Relaxed structures from a DFT study of these cases:
- interstitial H in ZrC (Fm-3m)
- a neutral C vacancy in ZrC (Fm-3m)
- H trapped at a vacancy of C in ZrC (Fm-3m)
- a neutral Zr vacancy in ZrC (Fm-3m); reconstructed, with host C displaced off the lattice sites
- H trapped at a vacancy of Zr in ZrC (Fm-3m)
- H migration by the interstitial mechanism in ZrC (Fm-3m)

They can include metastable forms, forms that only their symmetry keeps from distorting, and reference structures, such as a clean host or a free molecule. Many lattices were held, and may come from another functional. Learned potentials proposed many of the starting structures, and made any amorphous part.

A perfect crystal (ZrC), loosely relaxed in r2SCAN+rVV10 with the lattice free:
{"group": "Fm-3m", "cell": {"a": 4.704}, "sites": [["C", "4b", 0, 0, 0.5], ["Zr", "4a", 0, 0, 0]]}

A supercell (64 C, 1 H and 64 Zr atoms), relaxed in r2SCAN:
129
Lattice="0 9.4237 9.4237 9.4237 0 9.4237 9.4237 9.4237 0" pbc="T T T"
C 2.386 2.325 2.326
C 4.714 4.718 2.355
Zr 4.72 7.076 2.355
C 7.068 7.067 2.356
Zr 7.059 9.415 2.355
C 9.417 9.421 2.355
H 1.73 2.982 2.982
C 4.714 2.354 4.72
Zr 0.007 4.705 4.706
C 2.362 4.71 4.711
Zr 4.714 4.715 4.716
C 7.069 4.712 4.713
Zr 9.424 4.712 4.713
Zr 2.358 7.072 4.716
C 4.713 7.069 4.714
Zr 7.068 7.067 4.714
C 9.424 7.067 4.713
Zr 4.711 9.424 4.714
C 7.066 9.422 4.714
Zr 9.421 9.421 4.716
C 11.781 9.421 4.72
Zr 7.064 11.777 4.716
C 9.426 11.774 4.711
Zr 11.804 11.755 4.788
C 7.068 2.355 7.068
Zr 2.358 4.715 7.073
C 4.713 4.713 7.07
Zr 7.068 4.713 7.068
C 9.424 4.712 7.068
Zr 0.001 7.065 7.066
C 2.356 7.067 7.068
Zr 4.712 7.069 7.07
C 7.067 7.068 7.069
Zr 9.422 7.067 7.068
C 11.78 7.067 7.068
Zr 2.356 9.423 7.067
C 4.711 9.425 7.07
Zr 7.067 9.423 7.07
C 9.423 9.422 7.07
Zr 11.781 9.415 7.077
C 14.139 9.42 7.071
Zr 4.712 11.78 7.067
C 7.068 11.779 7.068
Zr 9.421 11.778 7.073
C 11.785 11.774 7.074
Zr 14.144 11.778 7.077
Zr 7.071 14.134 7.066
C 9.426 14.133 7.067
C 9.417 2.354 9.422
Zr 4.711 4.713 9.425
C 7.066 4.713 9.423
Zr 9.421 4.715 9.422
C 11.781 4.718 9.422
C 4.711 7.069 9.426
Zr 7.067 7.069 9.424
C 9.423 7.069 9.423
Zr 11.781 7.076 9.416
C 14.139 7.07 9.421
C 2.354 9.428 9.429
Zr 4.709 9.426 9.427
C 7.066 9.424 9.425
Zr 9.422 9.424 9.425
C 11.779 9.424 9.425
Zr 14.136 9.423 9.424
C 16.489 9.42 9.421
C 4.707 11.782 9.429
Zr 7.07 11.78 9.425
C 9.423 11.779 9.423
Zr 11.78 11.78 9.429
C 14.135 11.78 9.425
Zr 16.483 11.778 9.416
C 7.068 14.135 9.424
Zr 9.424 14.135 9.423
C 11.779 14.136 9.423
Zr 7.069 16.49 9.422
C 9.424 16.49 9.424
Zr 11.779 16.49 9.424
Zr 7.064 4.715 11.778
C 9.426 4.71 11.774
Zr 11.804 4.787 11.756
C 7.068 7.067 11.78
Zr 9.421 7.072 11.778
C 11.785 7.073 11.775
C 4.707 9.428 11.783
Zr 7.07 9.424 11.781
C 9.423 9.422 11.78
Zr 11.78 9.428 11.781
C 14.135 9.424 11.781
Zr 4.733 11.785 11.785
C 7.069 11.78 11.781
Zr 9.425 11.78 11.781
C 11.779 11.78 11.781
Zr 14.131 11.78 11.78
C 16.486 11.774 11.775
Zr 18.772 11.755 11.756
Zr 7.072 14.137 11.78
C 9.424 14.135 11.78
Zr 11.779 14.134 11.781
C 14.137 14.136 11.781
Zr 9.423 16.487 11.78
C 11.778 16.49 11.782
Zr 14.135 16.49 11.78
Zr 11.775 18.826 11.785
Zr 7.071 7.065 14.135
C 9.426 7.066 14.134
C 7.068 9.422 14.136
Zr 9.424 9.422 14.136
C 11.78 9.422 14.137
Zr 7.072 11.779 14.138
C 9.424 11.779 14.136
Zr 11.779 11.78 14.135
C 14.137 11.78 14.137
C 11.78 14.135 14.136
Zr 14.136 14.135 14.135
C 16.493 14.134 14.135
Zr 11.78 16.487 14.137
C 14.137 16.491 14.136
Zr 14.142 18.841 14.14
Zr 7.069 9.421 16.491
C 9.425 9.422 16.491
Zr 9.423 11.779 16.488
C 11.779 11.781 16.491
Zr 11.78 14.136 16.488
C 14.137 14.135 16.492
Zr 14.138 16.49 16.491
C 16.494 16.489 16.49
Zr 11.775 11.784 18.827
Zr 14.142 14.139 18.841
Zr 18.844 18.841 18.841

A supercell (63 C and 64 Zr atoms), relaxed in r2SCAN:
127
Lattice="0 9.4237 9.4237 9.4237 0 9.4237 9.4237 9.4237 0" pbc="T T T"
Zr 0.004 0.004 0.004
Zr 4.706 4.705 0.005
C 4.698 4.698 2.355
Zr 7.079 4.721 2.357
Zr 4.721 7.078 2.357
C 7.068 7.067 2.356
C 9.437 9.437 2.357
Zr 4.706 0.005 4.706
C 4.698 2.354 4.698
Zr 7.079 2.356 4.721
Zr 0.005 4.705 4.706
C 2.355 4.698 4.698
Zr 4.707 4.707 4.707
C 7.068 4.711 4.711
Zr 9.423 4.712 4.713
Zr 2.356 7.078 4.721
C 4.711 7.068 4.711
Zr 7.068 7.068 4.713
C 9.423 7.066 4.713
Zr 4.713 9.423 4.713
C 7.066 9.423 4.713
Zr 9.429 9.429 4.706
C 11.779 9.434 4.701
Zr 7.057 11.778 4.72
C 9.435 11.779 4.701
Zr 11.78 11.78 4.814
C 11.78 11.78 7.035
Zr 4.721 2.356 7.079
C 7.067 2.355 7.068
Zr 2.356 4.721 7.079
C 4.711 4.711 7.069
Zr 7.068 4.713 7.068
C 9.423 4.712 7.066
C 2.356 7.067 7.068
Zr 4.713 7.068 7.068
C 7.068 7.067 7.068
Zr 9.422 7.068 7.068
C 11.779 7.067 7.068
C 4.712 9.422 7.066
Zr 7.068 9.422 7.068
C 9.424 9.424 7.07
Zr 11.78 9.415 7.079
C 14.136 9.422 7.069
Zr 16.49 9.422 7.067
C 7.068 11.779 7.068
Zr 9.415 11.78 7.079
Zr 7.067 14.136 7.067
C 9.423 14.135 7.069
Zr 9.422 16.49 7.067
C 9.437 2.356 9.437
Zr 4.713 4.712 9.423
C 7.066 4.712 9.423
Zr 9.429 4.706 9.429
C 11.779 4.7 9.435
C 4.712 7.066 9.423
Zr 7.068 7.068 9.423
C 9.424 7.069 9.425
Zr 11.78 7.078 9.416
C 14.136 7.069 9.423
C 2.357 9.436 9.437
Zr 4.706 9.429 9.43
C 7.07 9.424 9.425
Zr 9.423 9.423 9.423
C 11.779 9.422 9.423
Zr 14.136 9.422 9.423
C 16.49 9.424 9.424
C 4.7 11.779 9.435
Zr 7.078 11.78 9.416
C 9.422 11.779 9.423
Zr 11.78 11.78 9.434
C 14.136 11.779 9.423
Zr 16.48 11.778 9.414
C 7.069 14.136 9.423
Zr 9.422 14.135 9.423
C 11.779 14.136 9.423
Zr 7.067 16.49 9.422
C 9.424 16.49 9.424
Zr 11.779 16.479 9.414
C 9.435 4.7 11.78
Zr 11.78 4.813 11.781
C 11.78 7.035 11.78
C 7.068 7.067 11.78
Zr 9.415 7.078 11.78
C 4.7 9.434 11.78
Zr 7.078 9.415 11.78
C 9.422 9.422 11.779
Zr 11.78 9.433 11.78
C 14.136 9.422 11.78
Zr 16.48 9.414 11.779
Zr 4.814 11.78 11.781
C 7.035 11.78 11.78
Zr 9.434 11.78 11.78
C 11.779 11.779 11.78
Zr 14.125 11.778 11.779
C 16.524 11.778 11.779
Zr 18.745 11.778 11.778
C 9.422 14.136 11.78
Zr 11.778 14.125 11.779
C 14.136 14.136 11.78
Zr 16.48 14.143 11.779
Zr 9.414 16.48 11.779
C 11.779 16.523 11.779
Zr 14.143 16.48 11.779
Zr 11.778 18.745 11.778
C 9.423 7.069 14.136
C 7.069 9.422 14.136
Zr 9.422 9.422 14.136
C 11.779 9.422 14.136
C 9.422 11.779 14.136
Zr 11.779 11.778 14.125
C 14.136 11.779 14.137
C 11.78 14.136 14.136
Zr 14.136 14.135 14.136
C 16.489 14.134 14.135
Zr 11.779 16.48 14.144
C 14.134 16.489 14.135
Zr 16.491 16.491 14.136
C 9.424 9.424 16.491
Zr 11.779 9.413 16.48
Zr 9.414 11.778 16.48
C 11.779 11.778 16.524
Zr 14.143 11.778 16.48
Zr 11.779 14.143 16.48
C 14.134 14.134 16.489
Zr 14.136 16.49 16.491
C 16.491 16.491 16.491
Zr 11.778 11.778 18.745

A supercell (63 C, 1 H and 64 Zr atoms), relaxed in r2SCAN:
128
Lattice="0 9.4237 9.4237 9.4237 0 9.4237 9.4237 9.4237 0" pbc="T T T"
Zr 0.004 0.003 0.004
Zr 4.706 4.706 0.005
H 2.355 2.355 2.356
C 4.693 4.693 2.355
Zr 4.722 7.08 2.357
C 7.067 7.067 2.356
C 9.442 9.441 2.357
Zr 4.706 0.005 4.706
C 4.693 2.354 4.694
Zr 0.005 4.706 4.706
C 2.355 4.693 4.694
Zr 4.708 4.707 4.708
C 7.068 4.71 4.711
Zr 9.423 4.713 4.713
Zr 2.356 7.08 4.722
C 4.711 7.068 4.711
Zr 7.068 7.068 4.714
C 9.423 7.066 4.713
Zr 4.713 9.423 4.713
C 7.066 9.423 4.713
Zr 9.429 9.429 4.707
C 11.779 9.438 4.697
C 9.439 11.779 4.696
Zr 11.781 11.78 4.83
C 11.781 11.78 7.038
C 7.067 2.355 7.068
C 4.711 4.71 7.068
Zr 7.068 4.713 7.069
C 9.423 4.712 7.067
C 2.356 7.067 7.068
Zr 4.714 7.068 7.069
C 7.068 7.067 7.068
Zr 9.422 7.067 7.068
C 11.779 7.067 7.068
C 4.712 9.422 7.067
Zr 7.068 9.421 7.068
C 9.424 9.424 7.069
Zr 11.78 9.414 7.08
C 14.136 9.422 7.069
C 7.067 11.779 7.068
Zr 9.414 11.78 7.08
Zr 14.145 11.78 7.081
C 9.423 14.135 7.069
Zr 11.78 14.145 7.081
C 9.442 2.356 9.442
Zr 4.713 4.713 9.423
C 7.066 4.712 9.423
Zr 9.429 4.706 9.429
C 11.779 4.696 9.439
C 4.712 7.066 9.423
Zr 7.068 7.067 9.422
C 9.424 7.069 9.425
Zr 11.78 7.079 9.415
C 14.136 7.068 9.423
C 2.356 9.441 9.442
Zr 4.706 9.429 9.429
C 7.069 9.424 9.425
Zr 9.422 9.422 9.423
C 11.779 9.421 9.422
Zr 14.136 9.422 9.422
C 16.491 9.424 9.425
C 4.696 11.779 9.439
Zr 7.079 11.78 9.415
C 9.422 11.779 9.422
Zr 11.779 11.779 9.435
C 14.137 11.779 9.422
Zr 16.478 11.778 9.414
C 7.068 14.135 9.423
Zr 9.422 14.135 9.422
C 11.779 14.137 9.422
C 9.424 16.49 9.425
Zr 11.778 16.478 9.414
C 9.439 4.696 11.78
Zr 11.781 4.83 11.781
C 11.78 7.037 11.781
C 7.067 7.067 11.78
Zr 9.414 7.079 11.78
C 4.696 9.438 11.78
Zr 7.079 9.414 11.78
C 9.421 9.421 11.779
Zr 11.779 9.434 11.78
C 14.137 9.421 11.78
Zr 16.478 9.413 11.779
Zr 4.83 11.78 11.781
C 7.037 11.78 11.781
Zr 9.434 11.779 11.78
C 11.779 11.779 11.78
Zr 14.124 11.779 11.779
C 16.521 11.778 11.778
Zr 18.729 11.778 11.778
Zr 7.08 14.145 11.78
C 9.422 14.137 11.78
Zr 11.779 14.124 11.779
C 14.137 14.137 11.78
Zr 16.479 14.144 11.779
Zr 9.413 16.478 11.779
C 11.778 16.521 11.778
Zr 14.144 16.479 11.779
Zr 11.778 18.728 11.778
C 9.423 7.068 14.136
C 7.068 9.422 14.136
Zr 9.422 9.422 14.136
C 11.779 9.421 14.137
Zr 7.08 11.78 14.146
C 9.422 11.779 14.137
Zr 11.779 11.779 14.124
C 14.137 11.779 14.137
Zr 16.479 11.778 14.145
C 11.78 14.137 14.137
Zr 14.136 14.136 14.136
C 16.489 14.134 14.135
Zr 11.779 16.479 14.145
C 14.134 16.489 14.135
Zr 16.491 16.491 14.137
C 9.424 9.424 16.491
Zr 11.778 9.413 16.478
Zr 9.413 11.778 16.478
C 11.778 11.778 16.521
Zr 14.144 11.778 16.479
Zr 11.779 14.144 16.479
C 14.134 14.134 16.49
Zr 16.491 14.137 16.491
Zr 14.137 16.491 16.491
C 16.491 16.491 16.491
Zr 18.845 16.49 16.491
Zr 16.49 18.845 16.491
Zr 11.778 11.778 18.729
Zr 16.49 16.49 18.845

A supercell (64 C and 63 Zr atoms), relaxed in r2SCAN:
127
Lattice="0 9.4237 9.4237 9.4237 0 9.4237 9.4237 9.4237 0" pbc="T T T"
C 2.356 2.362 2.365
Zr 4.733 2.372 2.375
Zr 2.366 4.738 2.375
C 4.706 4.711 2.367
Zr 7.046 4.684 2.374
Zr 4.679 7.051 2.374
C 7.055 7.061 2.364
C 4.715 2.356 4.72
C 2.35 4.72 4.72
Zr 4.706 4.712 4.725
C 7.061 4.703 4.72
Zr 9.418 4.711 4.708
C 4.697 7.066 4.72
Zr 7.059 7.064 4.718
C 9.412 7.071 4.694
Zr 11.763 7.078 4.699
C 7.066 9.417 4.694
C 11.769 9.428 4.694
Zr 14.129 9.423 4.708
Zr 7.073 11.768 4.699
C 9.422 11.775 4.694
Zr 11.777 11.783 4.718
Zr 9.418 9.424 4.81
Zr 9.448 2.445 7.03
C 9.418 9.423 7.039
Zr 16.395 9.392 7.029
Zr 2.439 9.453 7.029
Zr 9.387 16.401 7.029
C 7.111 2.306 7.094
C 4.705 4.711 7.075
Zr 7.058 4.714 7.072
C 9.423 4.66 7.07
C 2.301 7.116 7.094
Zr 4.708 7.063 7.072
C 7.054 7.06 7.072
Zr 9.414 7.071 7.068
C 11.767 7.072 7.056
C 4.655 9.429 7.07
Zr 7.066 9.419 7.068
Zr 11.77 9.428 7.069
C 14.179 9.417 7.069
C 7.067 11.772 7.056
Zr 9.423 11.776 7.069
C 11.781 11.786 7.073
Zr 14.127 11.783 7.072
Zr 11.777 14.132 7.072
C 9.412 14.184 7.069
C 10.314 0.896 9.418
C 9.538 2.011 9.421
Zr 11.932 2.514 9.423
C 7.088 4.668 9.421
C 11.773 4.738 9.42
Zr 14.129 4.711 9.42
Zr 9.434 4.789 9.42
Zr 16.327 6.909 9.417
C 9.413 7.042 9.42
C 4.662 7.093 9.42
Zr 7.057 7.063 9.421
Zr 11.762 7.078 9.42
C 14.103 7.067 9.421
C 17.945 8.527 9.424
C 16.83 9.302 9.421
Zr 4.784 9.439 9.42
C 7.037 9.418 9.42
Zr 9.418 9.423 9.42
C 11.798 9.428 9.421
Zr 14.052 9.406 9.42
C 2.004 9.544 9.42
C 4.732 11.778 9.42
Zr 7.073 11.768 9.42
C 9.422 11.804 9.421
Zr 11.778 11.783 9.42
C 14.172 11.752 9.42
Zr 16.481 11.783 9.42
C 7.062 14.108 9.421
Zr 9.401 14.057 9.42
Zr 14.129 14.135 9.42
C 11.747 14.178 9.42
Zr 11.778 16.486 9.42
C 9.296 16.836 9.42
C 16.534 11.73 11.746
C 11.724 16.54 11.746
Zr 9.448 2.445 11.811
Zr 7.058 4.713 11.769
C 9.423 4.662 11.772
Zr 4.708 7.063 11.769
C 7.054 7.06 11.767
Zr 9.412 7.07 11.772
C 11.768 7.073 11.785
C 4.656 9.429 11.772
Zr 7.065 9.418 11.772
C 9.417 9.423 11.802
Zr 11.769 9.427 11.772
C 14.18 9.417 11.771
Zr 16.395 9.393 11.811
Zr 2.44 9.454 11.811
C 7.068 11.773 11.785
Zr 9.421 11.775 11.772
C 11.781 11.786 11.769
Zr 14.127 11.783 11.769
Zr 11.777 14.132 11.769
C 14.13 14.135 11.765
C 9.412 14.186 11.771
Zr 9.387 16.401 11.811
Zr 9.417 9.422 14.03
Zr 7.058 7.063 14.122
C 9.413 7.071 14.147
Zr 11.762 7.078 14.141
C 7.066 9.418 14.147
C 11.77 9.428 14.146
Zr 14.129 9.423 14.132
Zr 7.072 11.767 14.141
C 9.423 11.775 14.146
Zr 11.776 11.782 14.122
C 14.138 11.78 14.12
C 11.774 14.143 14.12
Zr 14.129 14.134 14.115
C 16.485 14.126 14.121
Zr 18.841 14.135 14.132
C 14.12 16.49 14.121
C 11.78 11.785 16.477
Zr 14.156 11.795 16.467
C 14.129 14.135 16.473
Zr 16.469 14.107 16.466
Zr 11.789 14.162 16.467
Zr 14.102 16.474 16.466
C 16.479 16.484 16.476

A supercell (64 C and 63 Zr atoms), relaxed in r2SCAN:
127
Lattice="0 9.4237 9.4237 9.4237 0 9.4237 9.4237 9.4237 0" pbc="T T T"
Zr 2.409 2.413 0.003
C 2.339 2.342 2.353
Zr 4.727 2.371 2.366
Zr 2.368 4.731 2.366
C 4.711 4.715 2.364
Zr 7.057 4.7 2.366
Zr 4.697 7.06 2.366
C 7.083 7.086 2.354
Zr 4.712 0.003 4.713
C 4.715 2.358 4.718
Zr 0 4.715 4.713
C 2.355 4.718 4.718
Zr 4.712 4.715 4.721
C 7.068 4.712 4.718
Zr 9.424 4.715 4.713
C 4.709 7.071 4.718
Zr 7.071 7.074 4.714
C 9.422 7.078 4.7
Zr 11.771 7.08 4.705
Zr 4.712 9.427 4.713
C 7.075 9.425 4.7
C 11.772 9.428 4.699
Zr 7.077 11.774 4.705
C 9.425 11.775 4.699
Zr 11.777 11.78 4.714
Zr 9.424 9.427 4.823
C 9.424 9.427 7.048
C 7.102 2.326 7.089
Zr 9.435 2.438 7.06
C 4.712 4.715 7.077
Zr 7.062 4.719 7.075
C 9.428 4.661 7.079
Zr 11.79 4.73 7.061
C 2.322 7.105 7.089
Zr 4.716 7.065 7.075
C 7.064 7.067 7.075
Zr 9.421 7.071 7.075
C 11.781 7.07 7.067
Zr 14.12 7.059 7.06
Zr 2.435 9.438 7.06
C 4.658 9.431 7.079
Zr 7.068 9.425 7.075
Zr 11.78 9.429 7.077
C 14.189 9.423 7.077
Zr 16.411 9.414 7.06
C 7.067 11.784 7.067
Zr 9.426 11.783 7.077
C 11.784 11.787 7.074
Zr 14.131 11.788 7.075
Zr 11.785 14.134 7.075
C 9.419 14.192 7.077
Zr 9.411 16.414 7.06
C 9.987 0.568 9.426
C 9.495 1.992 9.427
Zr 7.073 2.354 9.425
Zr 4.712 4.715 9.425
C 7.092 4.688 9.425
C 11.781 4.711 9.425
Zr 14.135 4.715 9.425
Zr 9.435 4.768 9.425
C 9.427 7.044 9.425
Zr 16.438 7.017 9.424
Zr 2.35 7.076 9.425
C 4.684 7.096 9.425
Zr 7.065 7.068 9.425
Zr 11.773 7.077 9.425
C 14.139 7.069 9.425
C 18.282 8.863 9.426
Zr 4.765 9.438 9.424
C 7.041 9.43 9.425
Zr 9.424 9.427 9.425
C 11.806 9.423 9.425
Zr 14.082 9.415 9.426
C 16.858 9.355 9.423
C 1.987 9.499 9.427
C 4.708 11.784 9.425
Zr 7.074 11.776 9.425
C 9.42 11.81 9.425
Zr 11.782 11.786 9.425
C 14.162 11.758 9.425
C 7.066 14.142 9.425
Zr 9.412 14.085 9.426
C 11.755 14.166 9.425
C 9.351 16.863 9.424
Zr 9.436 2.439 11.79
Zr 7.062 4.719 11.775
C 9.428 4.662 11.774
Zr 4.716 7.065 11.775
C 7.063 7.066 11.776
Zr 9.421 7.07 11.774
C 11.78 7.069 11.783
Zr 2.436 9.439 11.79
C 4.659 9.431 11.773
Zr 7.067 9.424 11.774
C 9.423 9.426 11.802
Zr 11.779 9.429 11.775
C 14.189 9.422 11.772
Zr 16.412 9.415 11.79
C 16.524 11.748 11.761
C 7.066 11.783 11.783
Zr 9.426 11.782 11.775
C 11.783 11.786 11.775
Zr 14.131 11.788 11.775
Zr 11.785 14.134 11.775
C 14.135 14.139 11.773
C 9.419 14.193 11.772
Zr 9.412 16.415 11.791
C 11.745 16.528 11.761
Zr 9.423 9.426 14.027
Zr 7.07 7.073 14.136
Zr 11.77 7.08 14.145
Zr 7.077 11.773 14.145
Zr 11.776 11.779 14.136
C 14.138 11.782 14.132
C 11.779 14.141 14.132
Zr 14.135 14.138 14.129
C 16.492 14.135 14.132
C 14.132 16.495 14.132
C 9.422 7.078 14.151
C 7.075 9.425 14.151
C 11.772 9.428 14.15
C 9.425 11.775 14.15
C 11.764 11.767 16.496
Zr 14.15 11.793 16.484
C 14.136 14.139 16.486
Zr 16.479 14.123 16.484
C 16.508 16.511 16.497

A supercell (64 C and 63 Zr atoms), relaxed in r2SCAN:
127
Lattice="0 9.4237 9.4237 9.4237 0 9.4237 9.4237 9.4237 0" pbc="T T T"
C 2.316 2.326 2.34
Zr 2.362 4.708 2.345
C 7.098 7.108 2.342
C 4.71 4.713 2.352
C 4.708 2.358 4.706
Zr 7.06 2.362 4.702
Zr 0 4.736 4.735
C 2.351 4.715 4.71
Zr 4.708 4.717 4.707
C 7.064 4.714 4.707
C 4.708 7.071 4.711
Zr 7.079 7.076 4.703
C 9.425 7.079 4.71
Zr 11.771 7.075 4.708
Zr 4.686 9.423 4.736
C 7.08 9.427 4.698
C 11.768 9.422 4.709
Zr 7.065 11.783 4.719
C 9.418 11.765 4.696
Zr 11.773 11.768 4.705
Zr 9.425 9.422 4.816
C 9.431 9.416 7.036
Zr 4.7 2.358 7.052
C 7.06 2.362 7.064
Zr 2.353 4.713 7.062
C 4.699 4.724 7.062
Zr 7.064 4.722 7.051
C 9.419 4.694 7.087
Zr 11.769 4.695 7.08
C 2.336 7.088 7.084
Zr 4.71 7.071 7.062
C 7.067 7.069 7.065
Zr 9.427 7.054 7.066
C 11.783 7.064 7.073
Zr 14.149 7.075 7.079
C 4.728 9.423 7.057
Zr 7.054 9.425 7.073
Zr 11.792 9.419 7.067
C 14.154 9.428 7.088
Zr 4.712 11.778 7.067
C 7.062 11.784 7.072
Zr 9.423 11.792 7.074
C 11.777 11.78 7.064
Zr 7.067 14.133 7.066
C 9.424 14.12 7.057
C 7.071 4.725 9.424
C 11.752 4.692 9.425
Zr 4.661 4.762 9.42
Zr 9.416 4.766 9.412
C 9.425 7.032 9.423
C 4.724 7.059 9.421
Zr 7.063 7.082 9.421
Zr 11.789 7.057 9.421
C 14.155 7.095 9.425
Zr 4.733 9.419 9.406
C 7.086 9.423 9.423
Zr 9.425 9.421 9.425
C 11.815 9.423 9.423
Zr 14.08 9.429 9.41
Zr 2.389 11.704 9.435
C 4.701 11.785 9.421
Zr 7.068 11.779 9.421
C 9.422 11.761 9.422
Zr 11.764 11.783 9.421
C 14.121 11.776 9.423
Zr 16.331 11.938 9.43
Zr 4.72 14.125 9.421
C 7.061 14.145 9.424
Zr 9.427 14.113 9.406
C 11.788 14.124 9.422
Zr 7.142 16.458 9.432
Zr 11.739 16.53 9.431
C 9.301 1.995 9.484
C 2.486 9.426 9.459
C 16.847 9.546 9.481
C 17.96 10.307 9.499
C 9.421 16.363 9.457
Zr 2.471 9.417 11.747
Zr 9.431 16.376 11.746
Zr 9.402 2.455 11.83
C 9.416 4.653 11.771
Zr 4.724 7.061 11.784
C 7.064 7.071 11.783
Zr 9.427 7.078 11.782
C 11.783 7.064 11.775
Zr 14.137 7.061 11.768
C 4.693 9.425 11.792
Zr 7.071 9.424 11.774
C 9.433 9.414 11.757
Zr 11.766 9.419 11.783
C 14.195 9.43 11.772
Zr 16.39 9.447 11.829
Zr 4.729 11.788 11.782
C 7.062 11.784 11.778
Zr 9.421 11.774 11.775
C 11.775 11.782 11.783
Zr 14.109 11.798 11.798
C 16.471 11.796 11.806
Zr 7.058 14.118 11.78
Zr 11.785 14.123 11.784
C 14.121 14.149 11.79
C 9.422 14.153 11.791
Zr 16.472 14.161 11.799
C 11.752 16.517 11.769
Zr 7.068 7.067 14.133
C 9.426 7.051 14.12
Zr 11.781 7.066 14.128
Zr 4.725 9.422 14.134
C 7.061 9.424 14.134
Zr 9.422 9.421 14.105
C 11.795 9.421 14.12
C 9.422 11.786 14.133
Zr 11.777 11.777 14.134
C 14.12 11.785 14.145
Zr 9.423 14.12 14.134
C 11.773 14.132 14.14
Zr 14.127 14.142 14.148
C 16.484 14.147 14.147
C 14.138 16.496 14.141
C 9.43 9.418 16.336
Zr 7.118 9.434 16.441
Zr 9.41 11.723 16.443
Zr 9.427 7.101 16.51
Zr 11.741 9.418 16.511
C 11.748 11.756 16.514
C 14.134 14.137 16.501
C 16.515 16.522 16.516

A supercell (64 C, 1 H and 63 Zr atoms), relaxed in r2SCAN:
128
Lattice="0 9.4237 9.4237 9.4237 0 9.4237 9.4237 9.4237 0" pbc="T T T"
C 0.896 0.897 0.029
Zr 2.512 2.513 0.004
Zr 4.712 4.712 0
C 8.527 8.528 0.031
C 2.363 2.364 2.368
Zr 4.738 2.373 2.377
Zr 2.372 4.739 2.377
C 4.712 4.713 2.37
Zr 7.051 4.686 2.377
Zr 4.685 7.052 2.377
C 7.061 7.062 2.367
Zr 4.71 0.001 4.71
C 4.721 2.357 4.722
Zr 0 4.711 4.71
C 2.356 4.722 4.722
Zr 4.712 4.713 4.728
C 7.066 4.704 4.722
Zr 9.423 4.714 4.71
C 4.703 7.067 4.722
Zr 7.064 7.065 4.721
C 9.418 7.071 4.698
Zr 11.769 7.079 4.702
Zr 4.713 9.424 4.71
C 7.07 9.419 4.698
C 11.777 9.429 4.697
Zr 7.078 11.77 4.702
C 9.428 11.777 4.697
Zr 11.783 11.784 4.721
Zr 9.423 9.424 4.814
Zr 9.449 2.454 7.028
C 9.424 9.425 7.037
Zr 16.394 9.398 7.027
Zr 2.453 9.45 7.028
Zr 9.397 16.395 7.027
C 7.118 2.306 7.096
C 4.711 4.712 7.079
Zr 7.064 4.716 7.076
C 9.429 4.667 7.072
C 2.305 7.119 7.096
Zr 4.716 7.064 7.076
C 7.059 7.06 7.075
Zr 9.419 7.072 7.071
C 11.774 7.072 7.059
C 4.666 9.43 7.072
Zr 7.071 9.42 7.071
Zr 11.776 9.43 7.072
C 14.179 9.418 7.071
C 7.071 11.775 7.059
Zr 9.429 11.777 7.072
C 11.787 11.788 7.076
Zr 14.132 11.784 7.076
Zr 11.783 14.132 7.076
C 9.417 14.18 7.071
C 9.538 2.003 9.428
Zr 4.712 4.713 9.424
C 7.094 4.67 9.423
C 11.779 4.738 9.422
Zr 9.439 4.794 9.421
Zr 16.334 6.912 9.421
C 9.419 7.042 9.424
C 4.669 7.095 9.423
Zr 7.063 7.064 9.424
Zr 11.768 7.079 9.424
C 14.11 7.069 9.422
C 16.844 9.309 9.427
Zr 4.794 9.44 9.421
C 7.042 9.42 9.424
Zr 9.424 9.425 9.424
C 11.805 9.429 9.424
Zr 14.054 9.408 9.424
C 2.002 9.539 9.428
C 4.737 11.78 9.422
Zr 7.078 11.769 9.424
C 9.428 11.806 9.424
Zr 11.784 11.785 9.423
C 14.178 11.753 9.424
Zr 16.487 11.783 9.426
C 7.067 14.11 9.422
Zr 9.407 14.055 9.424
C 11.752 14.178 9.424
Zr 11.782 16.488 9.426
C 9.308 16.845 9.426
Zr 9.453 2.448 11.815
Zr 7.063 4.715 11.772
C 9.429 4.664 11.778
Zr 4.714 7.064 11.772
C 7.061 7.062 11.771
Zr 9.419 7.076 11.773
C 11.773 7.076 11.788
C 4.663 9.43 11.778
Zr 7.075 9.42 11.773
C 9.423 9.423 11.789
Zr 11.773 9.427 11.775
C 14.184 9.419 11.777
Zr 16.4 9.394 11.815
Zr 2.447 9.454 11.815
C 16.54 11.732 11.751
C 7.075 11.774 11.788
Zr 9.426 11.774 11.775
C 11.786 11.787 11.773
Zr 14.132 11.784 11.772
Zr 11.783 14.133 11.772
C 14.136 14.137 11.769
C 9.418 14.185 11.776
Zr 9.393 16.401 11.815
C 11.731 16.541 11.751
Zr 9.424 9.425 14.03
Zr 11.773 7.074 14.143
Zr 7.073 11.774 14.143
Zr 11.785 11.786 14.124
C 14.142 11.781 14.124
C 11.78 14.143 14.124
Zr 14.135 14.136 14.12
C 16.49 14.128 14.124
C 14.127 16.491 14.124
Zr 16.484 16.485 14.124
C 9.419 7.076 14.158
C 7.075 9.42 14.158
C 11.771 9.43 14.157
C 9.429 11.772 14.157
H 9.421 9.422 16.208
C 11.777 11.778 16.481
Zr 14.163 11.794 16.47
C 14.135 14.136 16.477
Zr 16.477 14.108 16.47
Zr 11.793 14.164 16.47
Zr 14.107 16.478 16.47
C 16.492 16.493 16.48
